Relaxed structures from a DFT study of CHOH adsorbed on Ru(0001) precovered with 1.9 (Cp) per nm²

They can include metastable forms and reference structures, such as a clean host or a free molecule. Learned potentials proposed many of the starting structures, and made any amorphous part.

A slab (C16H17ORu100), relaxed in rev-vdW-DF2 with the first 50 atoms held:
134
Lattice="13.5531 0 0 -6.7765 11.7373 0 0 0 22.5" pbc="T T F"
Ru 0 1.565 6
Ru 2.711 1.565 6
Ru 5.421 1.565 6
Ru 8.132 1.565 6
Ru 10.842 1.565 6
Ru -1.355 3.912 6
Ru 1.355 3.912 6
Ru 4.066 3.912 6
Ru 6.777 3.912 6
Ru 9.487 3.912 6
Ru -2.711 6.26 6
Ru 0 6.26 6
Ru 2.711 6.26 6
Ru 5.421 6.26 6
Ru 8.132 6.26 6
Ru -4.066 8.607 6
Ru -1.355 8.607 6
Ru 1.355 8.607 6
Ru 4.066 8.607 6
Ru 6.776 8.607 6
Ru -5.421 10.955 6
Ru -2.711 10.955 6
Ru 0 10.955 6
Ru 2.711 10.955 6
Ru 5.421 10.955 6
Ru 1.355 0.782 8.138
Ru 4.066 0.782 8.138
Ru 6.777 0.782 8.138
Ru 9.487 0.782 8.138
Ru 12.198 0.782 8.138
Ru 0 3.13 8.138
Ru 2.711 3.13 8.138
Ru 5.421 3.13 8.138
Ru 8.132 3.13 8.138
Ru 10.843 3.13 8.138
Ru -1.355 5.477 8.138
Ru 1.355 5.477 8.138
Ru 4.066 5.477 8.138
Ru 6.777 5.477 8.138
Ru 9.487 5.477 8.138
Ru -2.711 7.825 8.138
Ru 0 7.825 8.138
Ru 2.711 7.825 8.138
Ru 5.421 7.825 8.138
Ru 8.132 7.825 8.138
Ru -4.066 10.172 8.138
Ru -1.355 10.172 8.138
Ru 1.355 10.172 8.138
Ru 4.066 10.172 8.138
Ru 6.777 10.172 8.138
Ru 0.005 10.951 10.244
Ru -0.004 1.562 10.271
Ru 2.705 1.563 10.287
Ru 5.418 1.562 10.284
Ru 8.136 1.56 10.284
Ru 10.849 1.563 10.256
Ru -1.359 3.921 10.264
Ru 1.353 3.917 10.276
Ru 4.066 3.919 10.275
Ru 6.781 3.918 10.284
Ru 9.49 3.915 10.277
Ru -2.709 6.261 10.259
Ru -0.007 6.261 10.282
Ru 2.704 6.265 10.265
Ru 5.426 6.258 10.258
Ru 8.134 6.259 10.276
Ru -4.063 8.599 10.29
Ru -1.361 8.596 10.268
Ru 1.356 8.615 10.279
Ru 4.062 8.606 10.28
Ru 6.771 8.608 10.272
Ru 5.419 10.947 10.254
Ru -5.423 10.963 10.267
Ru -2.71 10.954 10.254
Ru 2.716 10.955 10.271
Ru 1.347 0.784 12.326
Ru 2.672 3.139 12.32
Ru 5.417 3.117 12.313
Ru 0.034 3.164 12.324
Ru 8.136 3.157 12.322
Ru 1.311 5.475 12.338
Ru 0.042 7.828 12.331
Ru 2.661 7.846 12.344
Ru 5.426 7.854 12.347
Ru 8.129 7.873 12.322
Ru 1.37 10.145 12.326
Ru -4.089 10.155 12.329
Ru 4.062 10.166 12.329
Ru 6.826 10.172 12.319
Ru 4.041 0.805 12.427
Ru 6.774 0.796 12.382
Ru 9.493 0.8 12.354
Ru 12.228 0.766 12.367
Ru 10.866 3.091 12.417
Ru -1.309 5.469 12.402
Ru 4.042 5.468 12.358
Ru 9.479 5.463 12.418
Ru -2.715 7.87 12.409
Ru -1.36 10.162 12.357
Ru 6.751 5.496 12.488
H 8.197 4.69 13.461
C -2.721 6.254 13.646
C 11.002 0.297 14.436
C 4.179 6.905 14.416
C -0.254 11.4 14.447
C 6.234 1.079 14.491
C 9.804 1.13 14.477
C 12.177 1.137 14.504
C 4.759 1.218 14.518
C 11.703 2.528 14.55
C 4.369 5.472 14.506
C 5.47 7.571 14.485
C -1.504 10.642 14.469
C -2.588 11.636 14.51
C 10.276 2.526 14.552
C 5.82 5.242 14.586
C 6.485 6.513 14.572
H 3.235 7.399 14.681
H 4.223 10.979 14.732
H 0.693 10.958 14.772
H 9.676 3.343 14.95
H -1.24 3.354 14.918
H -3.579 11.402 14.903
H -0.435 0.819 14.953
H 8.919 0.803 15.025
H 6.895 1.806 14.966
H 4.257 2.082 14.957
H 6.25 4.342 15.027
H 3.636 4.813 14.976
O -2.687 6.239 15.01
H 7.486 6.685 14.969
H 5.602 8.54 14.971
H -1.582 9.697 15.012
H -1.807 6.562 15.297

A slab (C16H17ORu100), relaxed in rev-vdW-DF2 with the first 50 atoms held:
134
Lattice="13.5531 0 0 -6.7765 11.7373 0 0 0 22.5" pbc="T T F"
Ru 0 1.565 6
Ru 2.711 1.565 6
Ru 5.421 1.565 6
Ru 8.132 1.565 6
Ru 10.842 1.565 6
Ru -1.355 3.912 6
Ru 1.355 3.912 6
Ru 4.066 3.912 6
Ru 6.777 3.912 6
Ru 9.487 3.912 6
Ru -2.711 6.26 6
Ru 0 6.26 6
Ru 2.711 6.26 6
Ru 5.421 6.26 6
Ru 8.132 6.26 6
Ru -4.066 8.607 6
Ru -1.355 8.607 6
Ru 1.355 8.607 6
Ru 4.066 8.607 6
Ru 6.776 8.607 6
Ru -5.421 10.955 6
Ru -2.711 10.955 6
Ru 0 10.955 6
Ru 2.711 10.955 6
Ru 5.421 10.955 6
Ru 1.355 0.782 8.138
Ru 4.066 0.782 8.138
Ru 6.777 0.782 8.138
Ru 9.487 0.782 8.138
Ru 12.198 0.782 8.138
Ru 0 3.13 8.138
Ru 2.711 3.13 8.138
Ru 5.421 3.13 8.138
Ru 8.132 3.13 8.138
Ru 10.843 3.13 8.138
Ru -1.355 5.477 8.138
Ru 1.355 5.477 8.138
Ru 4.066 5.477 8.138
Ru 6.777 5.477 8.138
Ru 9.487 5.477 8.138
Ru -2.711 7.825 8.138
Ru 0 7.825 8.138
Ru 2.711 7.825 8.138
Ru 5.421 7.825 8.138
Ru 8.132 7.825 8.138
Ru -4.066 10.172 8.138
Ru -1.355 10.172 8.138
Ru 1.355 10.172 8.138
Ru 4.066 10.172 8.138
Ru 6.777 10.172 8.138
Ru 0.005 10.95 10.243
Ru -0.004 1.561 10.271
Ru 2.705 1.562 10.287
Ru 5.418 1.562 10.283
Ru 8.136 1.56 10.283
Ru 10.85 1.564 10.256
Ru -1.36 3.921 10.265
Ru 1.352 3.917 10.276
Ru 4.066 3.919 10.275
Ru 6.78 3.918 10.284
Ru 9.489 3.915 10.276
Ru -2.71 6.261 10.259
Ru -0.007 6.261 10.282
Ru 2.705 6.265 10.265
Ru 5.426 6.259 10.258
Ru 8.134 6.259 10.276
Ru -4.063 8.599 10.29
Ru -1.361 8.597 10.269
Ru 1.356 8.614 10.279
Ru 4.062 8.607 10.279
Ru 6.77 8.608 10.273
Ru 5.42 10.947 10.253
Ru -5.423 10.963 10.267
Ru -2.709 10.955 10.254
Ru 2.716 10.956 10.271
Ru 1.346 0.784 12.326
Ru 2.672 3.139 12.32
Ru 5.417 3.118 12.313
Ru 0.033 3.164 12.323
Ru 8.136 3.158 12.322
Ru 1.312 5.475 12.338
Ru 0.042 7.828 12.331
Ru 2.661 7.846 12.344
Ru 5.426 7.854 12.348
Ru 8.129 7.873 12.322
Ru 1.371 10.144 12.326
Ru -4.088 10.156 12.328
Ru 4.064 10.168 12.328
Ru 6.826 10.172 12.319
Ru 4.041 0.806 12.427
Ru 6.773 0.795 12.38
Ru 9.492 0.798 12.351
Ru 12.227 0.766 12.372
Ru 10.864 3.09 12.418
Ru -1.308 5.468 12.402
Ru 4.042 5.468 12.356
Ru 9.48 5.464 12.418
Ru -2.715 7.87 12.409
Ru -1.36 10.162 12.358
Ru 6.751 5.496 12.489
H 8.197 4.692 13.46
C -2.72 6.255 13.646
C 11.029 0.298 14.44
C 4.187 6.918 14.415
C -0.264 11.381 14.444
C 6.241 1.065 14.488
C 9.808 1.099 14.475
C 4.768 1.22 14.518
C 12.18 1.168 14.509
C 10.243 2.506 14.549
C 4.361 5.483 14.504
C 5.485 7.571 14.488
C -1.522 10.639 14.471
C -2.595 11.645 14.513
C 11.67 2.548 14.552
C 5.81 5.238 14.585
C 6.488 6.502 14.574
H 3.248 7.423 14.679
H 4.276 10.981 14.739
H 0.678 10.929 14.767
H 9.619 3.308 14.941
H -1.298 3.388 14.928
H -3.588 11.425 14.908
H 8.931 0.749 15.023
H -0.423 0.876 14.956
H 6.91 1.782 14.968
H 4.276 2.092 14.955
H 6.229 4.332 15.022
H 3.621 4.833 14.974
O -2.683 6.238 15.01
H 7.49 6.662 14.975
H 5.627 8.539 14.972
H -1.611 9.694 15.012
H -1.803 6.564 15.295

A slab (C16H17ORu100), relaxed in rev-vdW-DF2 with the first 50 atoms held:
134
Lattice="13.5531 0 0 -6.7765 11.7373 0 0 0 22.5" pbc="T T F"
Ru 0 1.565 6
Ru 2.711 1.565 6
Ru 5.421 1.565 6
Ru 8.132 1.565 6
Ru 10.842 1.565 6
Ru -1.355 3.912 6
Ru 1.355 3.912 6
Ru 4.066 3.912 6
Ru 6.777 3.912 6
Ru 9.487 3.912 6
Ru -2.711 6.26 6
Ru 0 6.26 6
Ru 2.711 6.26 6
Ru 5.421 6.26 6
Ru 8.132 6.26 6
Ru -4.066 8.607 6
Ru -1.355 8.607 6
Ru 1.355 8.607 6
Ru 4.066 8.607 6
Ru 6.776 8.607 6
Ru -5.421 10.955 6
Ru -2.711 10.955 6
Ru 0 10.955 6
Ru 2.711 10.955 6
Ru 5.421 10.955 6
Ru 1.355 0.782 8.138
Ru 4.066 0.782 8.138
Ru 6.777 0.782 8.138
Ru 9.487 0.782 8.138
Ru 12.198 0.782 8.138
Ru 0 3.13 8.138
Ru 2.711 3.13 8.138
Ru 5.421 3.13 8.138
Ru 8.132 3.13 8.138
Ru 10.843 3.13 8.138
Ru -1.355 5.477 8.138
Ru 1.355 5.477 8.138
Ru 4.066 5.477 8.138
Ru 6.777 5.477 8.138
Ru 9.487 5.477 8.138
Ru -2.711 7.825 8.138
Ru 0 7.825 8.138
Ru 2.711 7.825 8.138
Ru 5.421 7.825 8.138
Ru 8.132 7.825 8.138
Ru -4.066 10.172 8.138
Ru -1.355 10.172 8.138
Ru 1.355 10.172 8.138
Ru 4.066 10.172 8.138
Ru 6.777 10.172 8.138
Ru 0.005 10.949 10.241
Ru -0.011 1.565 10.27
Ru 2.711 1.566 10.276
Ru 5.418 1.564 10.278
Ru 8.13 1.57 10.281
Ru 10.853 1.572 10.256
Ru -1.362 3.909 10.255
Ru 1.349 3.903 10.271
Ru 4.067 3.913 10.257
Ru 6.777 3.919 10.286
Ru 9.48 3.919 10.262
Ru -2.717 6.257 10.277
Ru -0.008 6.261 10.286
Ru 2.707 6.265 10.275
Ru 5.429 6.263 10.261
Ru 8.136 6.262 10.271
Ru -4.059 8.611 10.283
Ru -1.355 8.608 10.274
Ru 1.353 8.607 10.278
Ru 4.065 8.605 10.283
Ru 6.775 8.602 10.272
Ru -5.427 10.947 10.275
Ru 5.423 10.949 10.254
Ru -2.708 10.952 10.263
Ru 2.716 10.959 10.278
Ru 1.342 0.74 12.313
Ru 9.488 0.778 12.328
Ru 5.406 3.121 12.312
Ru 8.135 3.171 12.321
Ru -1.383 5.509 12.322
Ru 1.344 5.507 12.349
Ru 9.51 5.495 12.335
Ru -2.708 7.792 12.337
Ru 0.005 7.81 12.334
Ru 8.182 7.834 12.328
Ru 2.662 7.859 12.331
Ru 1.377 10.14 12.325
Ru -4.097 10.166 12.326
Ru 4.075 10.162 12.325
Ru 6.809 10.176 12.325
Ru 4.042 0.798 12.429
Ru 6.768 0.788 12.362
Ru 12.215 0.772 12.42
Ru 0.043 3.137 12.386
Ru 2.675 3.132 12.376
Ru 10.859 3.14 12.418
Ru 4.082 5.479 12.368
Ru 6.788 5.47 12.429
Ru 5.434 7.843 12.35
Ru -1.359 10.165 12.365
C 1.376 3.393 13.96
C -0.348 11.197 14.437
C 11.121 0.331 14.486
C 6.279 0.905 14.477
C 9.765 0.889 14.45
C 4.826 1.175 14.518
C 9.922 2.346 14.478
C 11.321 2.674 14.548
O 1.414 4.793 14.471
C 4.581 5.313 14.516
C 6.599 6.527 14.528
C 4.264 6.715 14.463
C 5.496 7.495 14.48
C -1.656 10.566 14.483
C -2.647 11.656 14.525
C 12.076 1.401 14.552
C 6.054 5.2 14.552
H 0.561 10.671 14.746
H 1.341 2.722 14.84
H 9.132 3.024 14.813
H 0.528 5.014 14.832
H 3.29 7.121 14.754
H 4.551 11.05 14.826
H 4.406 2.093 14.933
H 7.595 6.785 14.889
H -3.651 11.52 14.93
H 8.947 0.396 14.978
H -0.494 1.301 15.011
H 6.995 1.547 14.994
H -1.858 3.583 15.02
H 6.567 4.348 15
H 3.909 4.575 14.954
H 5.563 8.461 14.985
H -1.82 9.612 14.988

A slab (C16H17ORu100), relaxed in rev-vdW-DF2 with the first 50 atoms held:
134
Lattice="13.5531 0 0 -6.7765 11.7373 0 0 0 22.5" pbc="T T F"
Ru 0 1.565 6
Ru 2.711 1.565 6
Ru 5.421 1.565 6
Ru 8.132 1.565 6
Ru 10.842 1.565 6
Ru -1.355 3.912 6
Ru 1.355 3.912 6
Ru 4.066 3.912 6
Ru 6.777 3.912 6
Ru 9.487 3.912 6
Ru -2.711 6.26 6
Ru 0 6.26 6
Ru 2.711 6.26 6
Ru 5.421 6.26 6
Ru 8.132 6.26 6
Ru -4.066 8.607 6
Ru -1.355 8.607 6
Ru 1.355 8.607 6
Ru 4.066 8.607 6
Ru 6.776 8.607 6
Ru -5.421 10.955 6
Ru -2.711 10.955 6
Ru 0 10.955 6
Ru 2.711 10.955 6
Ru 5.421 10.955 6
Ru 1.355 0.782 8.138
Ru 4.066 0.782 8.138
Ru 6.777 0.782 8.138
Ru 9.487 0.782 8.138
Ru 12.198 0.782 8.138
Ru 0 3.13 8.138
Ru 2.711 3.13 8.138
Ru 5.421 3.13 8.138
Ru 8.132 3.13 8.138
Ru 10.843 3.13 8.138
Ru -1.355 5.477 8.138
Ru 1.355 5.477 8.138
Ru 4.066 5.477 8.138
Ru 6.777 5.477 8.138
Ru 9.487 5.477 8.138
Ru -2.711 7.825 8.138
Ru 0 7.825 8.138
Ru 2.711 7.825 8.138
Ru 5.421 7.825 8.138
Ru 8.132 7.825 8.138
Ru -4.066 10.172 8.138
Ru -1.355 10.172 8.138
Ru 1.355 10.172 8.138
Ru 4.066 10.172 8.138
Ru 6.777 10.172 8.138
Ru 9.473 3.921 10.249
Ru -1.361 8.604 10.247
Ru 0.003 10.951 10.244
Ru -0.004 1.561 10.275
Ru 2.708 1.565 10.286
Ru 5.418 1.562 10.287
Ru 8.129 1.568 10.284
Ru 10.851 1.564 10.257
Ru -1.361 3.909 10.28
Ru 1.354 3.916 10.275
Ru 4.065 3.919 10.274
Ru 6.776 3.918 10.281
Ru -2.723 6.265 10.269
Ru 0.002 6.261 10.287
Ru 2.704 6.26 10.265
Ru 5.419 6.263 10.265
Ru 8.139 6.262 10.269
Ru -4.061 8.61 10.278
Ru 1.353 8.607 10.281
Ru 4.063 8.607 10.275
Ru 6.765 8.609 10.278
Ru -5.427 10.962 10.27
Ru -2.708 10.955 10.257
Ru 2.716 10.963 10.28
Ru 5.424 10.953 10.252
Ru 1.343 0.778 12.327
Ru 9.493 0.779 12.338
Ru 0.045 3.141 12.317
Ru 2.676 3.142 12.326
Ru 5.429 3.125 12.312
Ru 8.14 3.192 12.319
Ru -1.329 5.468 12.344
Ru 1.344 5.47 12.337
Ru 0.035 7.819 12.324
Ru 2.653 7.843 12.332
Ru 8.136 7.861 12.312
Ru 1.376 10.141 12.322
Ru -4.093 10.167 12.326
Ru 4.07 10.159 12.32
Ru 6.813 10.186 12.324
Ru 4.041 0.805 12.429
Ru 6.77 0.79 12.378
Ru 12.213 0.767 12.426
Ru 10.848 3.118 12.382
Ru 4.055 5.469 12.393
Ru 6.783 5.481 12.432
Ru 9.502 5.505 12.408
Ru -2.733 7.83 12.402
Ru 5.423 7.843 12.351
Ru -1.364 10.15 12.359
C -3.162 6.533 13.962
C -0.299 11.303 14.437
C 11.217 0.377 14.512
C 9.833 0.871 14.464
C 6.254 0.997 14.488
C 4.787 1.197 14.521
C 12.114 1.496 14.549
C 9.922 2.331 14.46
C 11.304 2.73 14.515
C 4.583 5.278 14.529
O -1.928 5.861 14.468
C 6.611 6.481 14.519
C 4.274 6.684 14.475
C 5.512 7.457 14.476
C -1.578 10.603 14.469
C -2.62 11.643 14.515
C 6.057 5.157 14.553
H 9.102 2.983 14.774
H -1.303 6.56 14.759
H -3.738 6.858 14.848
H 3.311 7.101 14.782
H 0.627 10.818 14.756
H -1.919 3.676 14.944
H 7.604 6.729 14.895
H 4.696 11.118 14.88
H -3.618 11.454 14.913
H 9.038 0.353 15.002
H -0.438 1.461 14.978
H 6.942 1.678 14.992
H 4.323 2.084 14.956
H 6.57 4.302 14.997
H 3.92 4.546 14.993
H 5.586 8.417 14.993
H -1.695 9.655 14.998
